Relaxed structures from a DFT study of the Si-terminated fluorite CoSi2(111) / 4 atomic planes of bcc Mo(110) / Si-terminated fluorite CoSi2(111) junction

They can include metastable forms and reference structures, such as a clean host or a free molecule. Learned potentials proposed many of the starting structures, and made any amorphous part.

The stack (66 Co, 60 Mo and 132 Si atoms), relaxed in r2SCAN under constraints:
258
Lattice="10.0732 0 0 -1.5077 9.9592 0 0 0 46" pbc="T T F"
Si 5.73 0.806 6.5
Si 9.319 2.051 6.5
Si 2.835 3.296 6.5
Si 6.424 4.541 6.5
Si -0.061 5.786 6.5
Si 3.528 7.031 6.5
Si 7.117 8.275 6.5
Si 0.633 9.52 6.5
Co 3.571 1.225 7.241
Co 7.16 2.47 7.241
Co 0.676 3.714 7.241
Co 4.265 4.959 7.241
Co 7.854 6.204 7.241
Co 1.37 7.449 7.241
Co 4.959 8.694 7.241
Co 8.548 9.939 7.241
Si 7.897 0.398 7.982
Si 1.413 1.643 7.982
Si 5.002 2.888 7.982
Si 8.591 4.133 7.982
Si 2.107 5.378 7.982
Si 5.696 6.623 7.982
Si -0.788 7.868 7.982
Si 2.801 9.113 7.982
Si 3.573 1.226 9.542
Si 7.162 2.471 9.542
Si 0.678 3.716 9.542
Si 4.267 4.961 9.542
Si 7.856 6.206 9.542
Si 1.372 7.451 9.542
Si 4.961 8.696 9.542
Si 8.55 9.941 9.542
Co 7.899 0.4 10.283
Co 1.415 1.645 10.283
Co 5.004 2.89 10.283
Co 8.593 4.135 10.283
Co 2.109 5.38 10.283
Co 5.698 6.625 10.283
Co -0.787 7.869 10.283
Co 2.802 9.114 10.283
Si 5.741 0.819 11.024
Si 9.33 2.064 11.024
Si 2.845 3.308 11.024
Si 6.434 4.553 11.024
Si -0.05 5.798 11.024
Si 3.539 7.043 11.024
Si 7.128 8.288 11.024
Si 0.644 9.533 11.024
Si 7.884 0.406 12.577
Si 1.426 1.615 12.597
Si 4.978 2.875 12.566
Si 8.62 4.123 12.577
Si 2.083 5.375 12.566
Si 5.702 6.645 12.563
Si -0.757 7.907 12.589
Si 2.788 9.164 12.581
Co 9.344 2.02 13.338
Co 2.822 3.292 13.337
Co 6.441 4.52 13.268
Co -0.043 5.828 13.34
Co 3.495 7.07 13.277
Co 7.153 8.308 13.326
Co 5.717 0.848 13.361
Co 0.683 9.548 13.47
Si 4.252 4.968 13.922
Si 7.842 6.211 14.038
Si 4.99 8.719 14.015
Si 7.207 2.45 14.106
Si 0.653 3.727 14.064
Si 3.597 1.288 14.239
Si 1.357 7.466 14.175
Si -1.485 9.923 14.164
Si 6.498 4.453 15.443
Si 3.479 7.218 15.458
Si 5.787 0.82 15.592
Si 9.355 1.904 15.601
Si 2.757 3.396 15.566
Si -0.132 5.837 15.555
Si 7.17 8.299 15.587
Si 0.71 9.559 15.751
Co 4.409 5.247 16.11
Co 0.508 3.692 16.346
Co 7.807 6.167 16.348
Co 4.999 8.72 16.292
Co 7.36 2.406 16.48
Co -1.445 9.879 16.604
Co 3.611 1.353 16.729
Co 1.377 7.504 16.743
Si 1.372 1.736 17.076
Si 7.988 0.225 17.226
Si 5.84 6.788 17.177
Si -0.942 7.736 17.247
Si 2.976 9.159 17.233
Si 8.567 4.258 17.259
Co 6.227 4.447 17.608
Si 1.112 5.416 17.594
Si 3.299 6.368 17.648
Si 5.591 2.089 17.661
Si 3.801 3.824 17.654
Mo 0.52 9.601 18.506
Mo 5.275 8.412 19.148
Mo -0.224 1.622 19.224
Mo 7.705 6.342 19.162
Mo 7.96 8.993 19.264
Mo 2.315 2.316 19.392
Mo 0.204 7.021 19.431
Mo 4.496 0.482 19.478
Mo 7.152 1.088 19.455
Mo 7.486 3.643 19.529
Mo -0.058 4.258 19.457
Mo 5.065 5.779 19.483
Mo 2.668 7.819 19.502
Mo 2.523 4.998 19.618
Mo 4.861 3.112 19.746
Mo 0.828 0.736 21.507
Mo -0.954 8.045 21.549
Mo 8.311 0.047 21.57
Mo 6.525 7.37 21.577
Mo 3.388 1.404 21.744
Mo 8.611 2.703 21.697
Mo 6.281 4.742 21.73
Mo 8.848 5.377 21.655
Mo 1.347 6.044 21.738
Mo 3.933 6.727 21.731
Mo 1.594 8.739 21.68
Mo 4.204 9.371 21.664
Mo 6.005 2.057 21.776
Mo 1.105 3.382 21.751
Mo 3.686 4.078 21.862
Mo 7.986 9.04 23.781
Mo 7.149 1.073 23.868
Mo 9.763 1.745 23.913
Mo 7.403 3.745 23.946
Mo 7.685 6.385 23.895
Mo 0.208 7.023 23.908
Mo 5.386 8.351 23.893
Mo 0.498 9.683 23.913
Mo 4.576 0.386 23.978
Mo -0.065 4.379 23.988
Mo 2.837 7.669 23.964
Mo 2.254 2.382 24.067
Mo 4.818 3.054 24.069
Mo 2.531 5.047 24.097
Mo 5.114 5.716 24.137
Mo 8.364 0.098 25.897
Mo -1.004 8.027 26.025
Mo 8.495 2.775 26.116
Mo 1.766 8.595 26.144
Mo 0.899 0.702 26.159
Mo 6.022 2.062 26.186
Mo 8.727 5.366 26.188
Mo 1.345 6.038 26.213
Mo 6.45 7.422 26.249
Mo 4.311 9.303 26.164
Mo 3.643 4.042 26.382
Mo 6.144 4.809 26.419
Mo 3.472 1.303 26.492
Mo 1.061 3.393 26.481
Mo 3.849 6.736 27.138
Si 7.244 0.67 27.982
Co 9.482 1.649 28.035
Si 0.233 8.999 27.995
Si 7.717 9.115 27.989
Si -0.38 6.696 28.052
Si 5.045 2.757 28.417
Si 8.947 3.933 28.385
Si 2.224 5.012 28.398
Si 3.047 9.099 28.41
Si 1.782 1.613 28.468
Si 6.018 6.402 28.566
Co 1.647 7.271 28.898
Co 5.306 8.56 28.911
Co 4.418 4.835 29.038
Co 7.296 2.467 29.164
Co 0.873 3.466 29.297
Co 8.08 5.835 29.299
Co 3.82 1.075 29.351
Co -1.042 9.928 29.535
Si 3.78 6.918 29.891
Si 6.493 4.362 30.044
Si 5.962 0.669 30.05
Si 3.075 3.156 30.056
Si 0.226 5.528 30.089
Si 7.454 8.019 30.078
Si 9.446 1.916 30.202
Si 1.05 9.309 30.182
Si 5.239 8.536 31.405
Si 7.355 2.321 31.538
Si 4.464 4.805 31.48
Si 1.61 7.247 31.466
Si 3.813 1.067 31.628
Si 0.906 3.51 31.606
Si 8.091 5.99 31.58
Si -1.295 9.736 31.722
Co 3.766 6.894 32.172
Co 5.993 0.61 32.282
Co 3.079 3.146 32.317
Co 6.607 4.373 32.307
Co 0.197 5.62 32.303
Co 7.333 8.072 32.307
Co 9.513 1.877 32.376
Co 0.894 9.304 32.365
Si 5.882 6.445 33.046
Si 8.105 0.185 33.078
Si 1.649 1.466 33.08
Si 5.228 2.687 33.067
Si 8.792 3.974 33.066
Si 2.358 5.227 33.055
Si -0.572 7.657 33.077
Si 3.069 8.919 33.062
Si 5.965 0.623 34.619
Si 9.554 1.868 34.619
Si 3.07 3.113 34.619
Si 6.659 4.357 34.619
Si 0.175 5.602 34.619
Si 3.764 6.847 34.619
Si 7.353 8.092 34.619
Si 0.869 9.337 34.619
Co 8.123 0.204 35.36
Co 1.639 1.449 35.36
Co 5.228 2.694 35.36
Co 8.817 3.939 35.36
Co 2.333 5.184 35.36
Co 5.922 6.429 35.36
Co -0.562 7.674 35.36
Co 3.027 8.918 35.36
Si 3.798 1.03 36.102
Si 7.387 2.275 36.102
Si 0.902 3.52 36.102
Si 4.491 4.765 36.102
Si 8.08 6.01 36.102
Si 1.596 7.255 36.102
Si 5.185 8.5 36.102
Si -1.299 9.745 36.102
Si 8.122 0.202 37.661
Si 1.638 1.447 37.661
Si 5.227 2.692 37.661
Si 8.816 3.937 37.661
Si 2.332 5.182 37.661
Si 5.921 6.427 37.661
Si -0.564 7.672 37.661
Si 3.025 8.917 37.661
Co 3.796 1.029 38.402
Co 7.385 2.274 38.402
Co 0.901 3.518 38.402
Co 4.49 4.763 38.402
Co 8.079 6.008 38.402
Co 1.595 7.253 38.402
Co 5.184 8.498 38.402
Co -1.301 9.743 38.402
Si 5.954 0.61 39.143
Si 9.543 1.855 39.143
Si 3.059 3.1 39.143
Si 6.648 4.345 39.143
Si 0.164 5.59 39.143
Si 3.753 6.835 39.143
Si 7.342 8.079 39.143
Si 0.858 9.324 39.143

One of the parted halves (32 Co, 60 Mo and 64 Si atoms), relaxed in r2SCAN with the first 48 atoms held:
156
Lattice="10.0732 0 0 -1.5077 9.9592 0 0 0 46" pbc="T T F"
Si 0.878 1.048 6.5
Si 4.467 2.293 6.5
Si 8.056 3.538 6.5
Si 1.572 4.783 6.5
Si 5.161 6.028 6.5
Si 8.75 7.273 6.5
Si 2.265 8.518 6.5
Si 5.854 9.763 6.5
Co 5.204 0.222 7.241
Co 8.793 1.467 7.241
Co 2.309 2.712 7.241
Co 5.898 3.957 7.241
Co -0.587 5.202 7.241
Co 3.002 6.447 7.241
Co 6.591 7.692 7.241
Co 0.107 8.937 7.241
Si 3.046 0.641 7.982
Si 6.635 1.886 7.982
Si 0.15 3.131 7.982
Si 3.739 4.375 7.982
Si 7.328 5.62 7.982
Si 0.844 6.865 7.982
Si 4.433 8.11 7.982
Si 8.022 9.355 7.982
Si 5.205 0.224 9.542
Si 8.794 1.469 9.542
Si 2.31 2.714 9.542
Si 5.899 3.959 9.542
Si -0.585 5.204 9.542
Si 3.004 6.448 9.542
Si 6.593 7.693 9.542
Si 0.109 8.938 9.542
Co 3.047 0.643 10.283
Co 6.636 1.887 10.283
Co 0.152 3.132 10.283
Co 3.741 4.377 10.283
Co 7.33 5.622 10.283
Co 0.846 6.867 10.283
Co 4.435 8.112 10.283
Co 8.024 9.357 10.283
Si 0.889 1.061 11.024
Si 4.478 2.306 11.024
Si 8.067 3.551 11.024
Si 1.583 4.796 11.024
Si 5.172 6.041 11.024
Si 8.761 7.286 11.024
Si 2.276 8.531 11.024
Si 5.865 9.775 11.024
Si 3.079 0.657 12.579
Si 6.635 1.891 12.586
Si 0.155 3.171 12.578
Si 3.746 4.397 12.589
Si 7.306 5.632 12.583
Si 0.836 6.873 12.589
Si 4.434 8.096 12.583
Si 8.013 9.342 12.578
Co 0.904 1.077 13.273
Co 4.487 2.339 13.338
Co 8.061 3.583 13.331
Co 1.601 4.817 13.345
Co 2.293 8.532 13.326
Co 5.846 9.749 13.34
Co 5.168 6.041 13.357
Co 8.737 7.261 13.355
Si 8.807 1.479 13.942
Si 0.116 8.953 13.979
Si 5.203 0.255 14.082
Si 2.319 2.726 14.071
Si 5.919 3.983 14.127
Si -0.554 5.208 14.108
Si 3.022 6.478 14.128
Si 6.592 7.691 14.135
Si 0.889 1.056 15.507
Si 4.476 2.33 15.588
Si 8.099 3.535 15.584
Si 1.612 4.805 15.588
Si 5.178 6.049 15.615
Si 8.733 7.244 15.614
Si 2.249 8.562 15.582
Si 5.826 9.731 15.597
Co 8.784 1.422 16.176
Co 0.069 8.933 16.24
Co 5.132 0.338 16.438
Co 2.309 2.734 16.433
Co -0.432 5.144 16.506
Co 3.037 6.471 16.541
Co 5.924 3.999 16.561
Co 6.539 7.619 16.586
Si 3.749 4.372 16.859
Si 8.037 9.396 16.945
Si 2.882 0.657 17.013
Si 6.72 1.889 16.965
Si 0.118 2.935 17.019
Si 7.556 5.518 17.009
Si 0.857 6.958 16.989
Si 4.313 8.291 16.959
Mo 1.694 4.621 18.399
Mo 4.088 2.616 18.819
Mo 8.993 1.286 18.916
Mo -0.19 9.181 18.933
Mo 1.523 1.921 19.011
Mo 6.413 0.583 19.108
Mo 6.669 3.306 19.112
Mo 9.213 3.963 19.105
Mo 4.341 5.234 19.107
Mo -0.516 6.543 19.096
Mo 2.424 9.829 19.117
Mo 6.882 5.956 19.236
Mo 2.173 7.208 19.158
Mo 4.738 7.837 19.249
Mo 7.273 8.58 19.161
Mo 2.702 0.927 21.25
Mo 0.389 2.938 21.23
Mo 2.96 3.581 21.174
Mo 0.119 0.277 21.285
Mo 5.28 1.588 21.29
Mo 7.869 2.244 21.319
Mo 5.537 4.221 21.349
Mo 0.651 5.574 21.263
Mo 0.907 8.238 21.326
Mo 8.122 4.907 21.373
Mo 3.211 6.22 21.359
Mo 5.82 6.899 21.45
Mo 8.41 7.581 21.361
Mo 3.506 8.886 21.395
Mo 6.105 9.568 21.366
Mo 1.541 1.929 23.546
Mo 6.44 0.601 23.611
Mo 9.036 1.272 23.578
Mo 4.107 2.578 23.572
Mo 6.702 3.237 23.6
Mo 9.297 3.916 23.574
Mo 1.798 4.566 23.572
Mo 4.374 5.223 23.614
Mo 6.977 5.902 23.636
Mo -0.504 6.57 23.601
Mo 2.06 7.228 23.603
Mo 4.658 7.897 23.641
Mo 7.261 8.577 23.619
Mo -0.234 9.239 23.582
Mo 2.343 9.894 23.588
Mo 0.121 0.274 25.779
Mo 2.689 0.934 25.77
Mo 5.276 1.589 25.786
Mo 7.866 2.253 25.783
Mo 0.384 2.915 25.768
Mo 2.954 3.571 25.777
Mo 5.534 4.232 25.792
Mo 8.143 4.901 25.781
Mo 0.648 5.564 25.782
Mo 3.224 6.225 25.799
Mo 5.821 6.898 25.798
Mo 8.413 7.572 25.8
Mo 0.914 8.225 25.782
Mo 3.492 8.896 25.785
Mo 6.099 9.57 25.806

One of the parted halves (32 Co and 64 Si atoms), relaxed in r2SCAN with the first 48 atoms held:
96
Lattice="10.0732 0 0 -1.5077 9.9592 0 0 0 46" pbc="T T F"
Si 8.38 0.632 33.894
Si 1.896 1.877 33.894
Si 5.485 3.122 33.894
Si 9.074 4.367 33.894
Si 2.589 5.612 33.894
Si 6.178 6.856 33.894
Si -0.306 8.101 33.894
Si 3.283 9.346 33.894
Co 6.222 1.051 34.636
Co -0.263 2.295 34.636
Co 3.326 3.54 34.636
Co 6.915 4.785 34.636
Co 0.431 6.03 34.636
Co 4.02 7.275 34.636
Co 7.609 8.52 34.636
Co 1.125 9.765 34.636
Si 0.474 0.224 35.377
Si 4.063 1.469 35.377
Si 7.652 2.714 35.377
Si 1.168 3.959 35.377
Si 4.757 5.204 35.377
Si 8.346 6.449 35.377
Si 1.862 7.694 35.377
Si 5.451 8.939 35.377
Si 6.223 1.052 36.936
Si -0.261 2.297 36.936
Si 3.328 3.542 36.936
Si 6.917 4.787 36.936
Si 0.433 6.032 36.936
Si 4.022 7.277 36.936
Si 7.611 8.522 36.936
Si 1.126 9.767 36.936
Co 0.476 0.226 37.677
Co 4.065 1.471 37.677
Co 7.654 2.716 37.677
Co 1.17 3.961 37.677
Co 4.759 5.206 37.677
Co 8.348 6.451 37.677
Co 1.863 7.695 37.677
Co 5.452 8.94 37.677
Si 8.391 0.645 38.418
Si 1.907 1.89 38.418
Si 5.496 3.134 38.418
Si 9.085 4.379 38.418
Si 2.6 5.624 38.418
Si 6.189 6.869 38.418
Si -0.295 8.114 38.418
Si 3.294 9.359 38.418
Si 6.215 1.023 27.967
Si -0.27 2.268 27.967
Si 3.319 3.513 27.967
Si 6.909 4.758 27.968
Si 0.424 6.003 27.966
Si 4.013 7.247 27.967
Si 7.603 8.492 27.966
Si 1.118 9.737 27.965
Co 0.468 0.193 28.583
Co 4.057 1.438 28.583
Co 7.646 2.683 28.583
Co 1.161 3.928 28.583
Co 4.75 5.173 28.583
Co 8.339 6.418 28.584
Co 1.855 7.663 28.583
Co 5.444 8.907 28.583
Si 8.383 0.61 29.301
Si 1.898 1.855 29.3
Si 5.487 3.1 29.301
Si 9.076 4.345 29.301
Si 2.591 5.59 29.3
Si 6.181 6.835 29.301
Si -0.303 8.08 29.301
Si 3.286 9.324 29.3
Si 0.468 0.197 30.859
Si 4.057 1.442 30.859
Si 7.646 2.686 30.86
Si 1.161 3.931 30.86
Si 4.75 5.177 30.859
Si 8.34 6.421 30.86
Si 1.856 7.666 30.86
Si 5.444 8.911 30.86
Co 8.383 0.613 31.604
Co 1.899 1.858 31.604
Co 5.488 3.103 31.604
Co 9.077 4.347 31.604
Co 2.593 5.592 31.604
Co 6.182 6.837 31.604
Co -0.302 8.082 31.604
Co 3.287 9.327 31.604
Si 6.226 1.031 32.32
Si -0.258 2.275 32.32
Si 3.33 3.52 32.32
Si 6.919 4.765 32.32
Si 0.435 6.01 32.32
Si 4.024 7.255 32.32
Si 7.613 8.5 32.32
Si 1.129 9.745 32.32
